Relaxed structures: Fm-3m NbN(100) on Fm-3m Rb2Te(111)

10 cells of NbN(100) on 3 of Rb2Te(111), with [01-1] along [10-1]; the film is strained by +0.1% and −3.6% in the plane and +0.9% along its normal. The learned potential PET-MAD placed the film on the substrate, for up to three pairs of terminations. DFT then relaxed up to 6 Å on each side of the interface, with the rest of the substrate held and the rest of the film rigid, and the same atoms of each slab alone.

The interface (60 N, 60 Nb, 24 Rb and 12 Te atoms), relaxed in r2SCAN+rVV10:
156
Lattice="6.0023 0 0 -3.0011 15.5943 0 0 0 44.8" pbc="T T F"
Rb -0.002 3.47 7.067
Rb 2.999 8.668 7.067
Rb -0.002 13.866 7.067
Te 6 0.004 8.248
Te 2.999 5.203 8.248
Te -0.002 10.401 8.248
Rb 3.005 1.74 9.515
Rb 0.004 6.938 9.515
Rb 3.005 12.136 9.515
Rb 0 0 11.95
Rb 3.001 5.198 11.95
Rb 0 10.396 11.95
Te 3.001 1.733 13.176
Te 0 6.931 13.176
Te 3.001 12.129 13.176
Rb 0 3.465 14.401
Rb 3.001 8.664 14.401
Rb 0 13.862 14.401
Rb 3.001 1.733 16.851
Rb 0 6.931 16.851
Rb 3.001 12.129 16.851
Te 0 3.465 18.077
Te 3.001 8.664 18.077
Te 0 13.862 18.077
Rb 0 0 19.302
Rb 3.001 5.198 19.302
Rb 0 10.396 19.302
Rb -0.001 13.845 21.733
Rb -0.003 3.466 21.783
Rb 2.999 8.675 21.792
Te -3.001 15.591 22.871
Te 2.994 5.176 23.034
Te -0.001 10.429 22.962
Rb -0.008 6.918 23.63
Rb 3.002 12.203 23.619
Rb 3 1.662 23.655
N -1.487 12.982 26.335
N 1.519 13.003 26.338
N 1.517 0.523 26.437
N 4.503 0.508 26.438
N 1.509 3.595 26.419
N 4.498 3.609 26.413
N 4.54 6.748 26.397
N 1.475 6.761 26.382
N -1.504 9.883 26.507
N 1.541 9.875 26.477
Nb 2.99 5.201 26.639
Nb 0.031 11.446 26.689
Nb 0.002 14.531 26.729
Nb 3.025 14.557 26.689
Nb -0.005 2.054 26.751
Nb 3.016 2.071 26.822
Nb 0.006 5.137 26.756
Nb 3.016 8.261 26.755
Nb 0.018 8.374 26.784
Nb 3.011 11.454 26.793
Nb 1.383 3.652 28.742
Nb 4.644 3.66 28.735
Nb 4.376 6.734 28.703
Nb 1.647 6.751 28.701
Nb -1.616 12.975 28.696
Nb 1.635 12.982 28.695
Nb 1.643 0.509 28.76
Nb 4.378 0.509 28.754
N 0.014 1.943 28.838
N 3.011 5.056 28.804
N 0.013 5.347 28.831
N 3.014 8.444 28.847
Nb -1.354 9.863 28.782
Nb 1.372 9.855 28.771
N 0.007 11.562 28.811
N 0.014 14.403 28.802
N 3.008 14.674 28.802
N 3.009 2.224 28.871
N 0.008 8.149 28.855
N 3.01 11.283 28.855
N 4.498 6.612 30.944
N 1.526 6.88 30.946
N -1.497 12.858 30.926
N 1.524 13.128 30.923
N 4.503 0.373 30.972
N 1.516 0.64 30.979
N 1.493 3.502 30.964
N 4.519 3.77 30.962
N 1.509 9.742 30.992
N -1.48 10.008 30.996
Nb -0.136 2.064 31.069
Nb 3.146 2.082 31.072
Nb 0.141 5.209 31.078
Nb 2.871 5.179 31.073
Nb -0.122 8.287 31.063
Nb 3.159 8.311 31.071
Nb 2.877 11.443 31.081
Nb 0.152 11.456 31.068
Nb -0.12 14.527 31.074
Nb 3.15 14.545 31.078
Nb 1.511 0.51 33.211
Nb 4.513 0.51 33.211
N 0.011 2.069 33.211
N 3.012 2.069 33.211
Nb 1.512 3.629 33.211
Nb 4.513 3.629 33.211
N 0.011 5.188 33.211
N 3.012 5.188 33.211
Nb 1.511 6.747 33.211
Nb 4.513 6.747 33.211
N 0.011 8.307 33.211
N 3.012 8.307 33.211
Nb -1.49 9.866 33.211
Nb 1.511 9.866 33.211
N 0.011 11.426 33.211
N 3.012 11.426 33.211
Nb -1.49 12.985 33.211
Nb 1.511 12.985 33.211
N 0.011 14.545 33.211
N 3.012 14.545 33.211
N 1.514 0.512 35.383
N 4.515 0.512 35.383
N 1.514 3.631 35.383
N 4.515 3.631 35.383
N 1.514 6.749 35.383
N 4.515 6.749 35.383
N -1.487 9.868 35.383
N 1.514 9.868 35.383
N -1.487 12.987 35.383
N 1.514 12.987 35.383
Nb 0.012 2.071 35.588
Nb 3.013 2.071 35.588
Nb 0.012 5.19 35.588
Nb 3.013 5.19 35.588
Nb 0.012 8.309 35.588
Nb 3.013 8.309 35.588
Nb 0.012 11.427 35.588
Nb 3.013 11.427 35.588
Nb 0.012 14.546 35.588
Nb 3.013 14.546 35.588
Nb 1.519 0.506 37.52
Nb 4.52 0.506 37.52
Nb 1.519 3.625 37.52
Nb 4.521 3.625 37.52
Nb 1.519 6.743 37.52
Nb 4.521 6.743 37.52
Nb -1.482 9.862 37.52
Nb 1.519 9.862 37.52
Nb -1.482 12.981 37.52
Nb 1.519 12.981 37.52
N 0.019 2.066 37.809
N 3.021 2.066 37.809
N 0.019 5.185 37.809
N 3.021 5.185 37.809
N 0.019 8.304 37.809
N 3.021 8.304 37.809
N 0.019 11.423 37.809
N 3.021 11.423 37.809
N 0.019 14.542 37.809
N 3.021 14.542 37.809

The strained slab of Fm-3m NbN(100) alone (60 N and 60 Nb atoms), relaxed in r2SCAN+rVV10:
120
Lattice="6.0023 0 0 -3.0011 15.5943 0 0 0 25.6" pbc="T T F"
N 1.565 0.383 7.107
N 4.586 0.369 7.107
N 1.585 3.489 7.111
N 4.566 3.502 7.111
N 1.565 6.622 7.108
N 4.586 6.608 7.107
N -1.436 9.74 7.108
N 1.585 9.726 7.108
N -1.416 12.845 7.108
N 1.565 12.859 7.109
Nb 3.069 5.067 7.45
Nb 0.067 8.184 7.449
Nb 3.083 8.164 7.45
Nb 3.069 11.303 7.449
Nb 0.067 14.422 7.449
Nb 0.067 1.945 7.45
Nb 3.082 1.925 7.451
Nb 0.081 5.046 7.451
Nb 0.081 11.282 7.45
Nb 3.082 14.402 7.45
Nb 1.712 0.387 9.444
Nb 4.439 0.378 9.445
Nb 1.437 3.497 9.447
Nb 4.713 3.506 9.446
Nb 1.712 6.625 9.444
Nb 4.438 6.615 9.445
Nb -1.289 9.743 9.445
Nb 1.437 9.734 9.446
Nb -1.564 12.854 9.446
Nb 1.712 12.863 9.445
N 0.074 1.794 9.53
N 3.075 2.09 9.53
N 3.075 4.913 9.53
N 0.074 5.209 9.53
N 0.074 8.031 9.529
N 3.075 8.328 9.529
N 3.075 11.15 9.529
N 0.074 11.447 9.529
N 0.074 14.269 9.529
N 3.075 14.566 9.529
N 4.568 0.24 11.661
N 1.585 0.52 11.661
N 1.567 3.359 11.663
N 4.586 3.639 11.663
N 4.568 6.478 11.661
N 1.585 6.758 11.661
N 1.567 9.597 11.661
N -1.416 9.877 11.662
N -1.434 12.716 11.661
N 1.585 12.995 11.662
Nb -0.068 1.929 11.771
Nb 3.218 1.946 11.769
Nb 2.933 5.05 11.771
Nb 0.217 5.067 11.769
Nb -0.067 8.168 11.771
Nb 3.218 8.185 11.77
Nb 0.217 11.304 11.769
Nb 2.934 11.287 11.771
Nb -0.068 14.405 11.772
Nb 3.218 14.422 11.769
Nb 1.577 0.395 13.908
Nb 4.579 0.395 13.908
N 0.077 1.955 13.908
N 3.078 1.955 13.908
Nb 1.577 3.514 13.908
Nb 4.579 3.514 13.908
N 0.077 5.074 13.908
N 3.078 5.074 13.908
Nb 1.577 6.633 13.908
Nb 4.579 6.633 13.908
N 0.077 8.193 13.908
N 3.078 8.193 13.908
Nb -1.424 9.752 13.908
Nb 1.577 9.752 13.908
N 0.077 11.311 13.908
N 3.078 11.311 13.908
Nb -1.424 12.871 13.908
Nb 1.577 12.871 13.908
N 0.077 14.43 13.908
N 3.078 14.43 13.908
N 1.58 0.397 16.079
N 4.581 0.397 16.079
N 1.58 3.516 16.079
N 4.581 3.516 16.079
N 1.58 6.635 16.079
N 4.581 6.635 16.079
N -1.421 9.754 16.079
N 1.58 9.754 16.079
N -1.421 12.873 16.079
N 1.58 12.873 16.079
Nb 0.078 1.957 16.285
Nb 3.079 1.957 16.285
Nb 0.078 5.075 16.285
Nb 3.079 5.075 16.285
Nb 0.078 8.194 16.285
Nb 3.079 8.194 16.285
Nb 0.078 11.313 16.285
Nb 3.079 11.313 16.285
Nb 0.078 14.432 16.285
Nb 3.079 14.432 16.285
Nb 1.585 0.391 18.217
Nb 4.586 0.391 18.217
Nb 1.585 3.51 18.217
Nb 4.586 3.51 18.217
Nb 1.585 6.629 18.217
Nb 4.586 6.629 18.217
Nb -1.416 9.748 18.217
Nb 1.585 9.748 18.217
Nb -1.416 12.867 18.217
Nb 1.585 12.867 18.217
N 0.085 1.952 18.506
N 3.086 1.952 18.506
N 0.085 5.071 18.506
N 3.086 5.071 18.506
N 0.085 8.19 18.506
N 3.087 8.19 18.506
N 0.085 11.309 18.506
N 3.086 11.309 18.506
N 0.085 14.428 18.506
N 3.087 14.428 18.506
